Computed properties of Sr4TiCoO8 (Cmmm)

The starting structure is a guess, made by putting other elements into another crystal's structure, and relaxing or resizing it with learned potentials. The last r2SCAN run on this cell left a force of 0.07 eV/Å, so it isn't at rest in the electronic state that this run found.

We optimised the atoms and lattice with plane-wave r2SCAN in VASP, keeping the symmetry. We then ran the hybrid HSE06 (VASP) on the result. For comparison we relaxed it with PBEsol (Quantum ESPRESSO).

Computing times, on virtual CPUs of a shared Intel Xeon server
Method | k-points | One run
r2SCAN (VASP) | 7×7×6 | not given
r2SCAN (GPAW) | 7×7×6 | 2.4 h on 8 CPUs
PBEsol (Quantum ESPRESSO) | 7×7×6 | not given
HSE06 (VASP) | 4×4×4 | not given
One run is the wall time to compute the 14-atom cell from scratch, at fixed geometry with those k-points, plus any analysis of its bands, orbitals and charges, which differs between methods.

The density of states is a broadened average over interpolated bands, and can be 20% or more from the value at the Fermi level itself. The spins were started parallel, and another order may lie lower. A review of the runs doubts the band gap from r2SCAN (VASP), as the cell may not be fully relaxed.

The crystal is orthorhombic (Cmmm). Its primitive cell in extended XYZ format, in Å:
14
Lattice="2.7042 -6.2606 0 2.7042 6.2606 0 0 0 5.404" pbc="T T T"
O 2.704 -4.341 0
O 2.704 4.341 0
O 2.704 -1.987 2.702
O 2.704 1.987 2.702
O 1.333 0 1.325
O 4.076 0 4.079
O 4.076 0 1.325
O 1.333 0 4.079
Ti 2.704 0 2.702
Co 0 0 0
Sr 2.704 -1.801 0
Sr 2.704 1.801 0
Sr 2.704 -4.473 2.702
Sr 2.704 4.473 2.702

Band gap (eV): r2SCAN gives 0.49, HSE06 gives 2.15, PBEsol gives 0.00
Formation energy (eV/atom): r2SCAN gives −2.867, PBEsol gives −2.682
Spin moment per atom (μB): r2SCAN gives 0.07, HSE06 gives 0.07, PBEsol gives 0.07
Volume per atom (Å³): r2SCAN gives 13.07, PBEsol gives 12.75
Density of states within 0.4 eV of E_F (states/eV per atom): PBEsol gives 0.32

In r2SCAN the valence edge is mainly Co d and O p; the conduction edge is mainly Co d. PBEsol+DMFT in the program w2dynamics has no result, as its self-consistent loop didn't settle.

At 0 K, the machine-learned potential MACE-MPA-0 finds no imaginary vibration in a supercell of 28 atoms.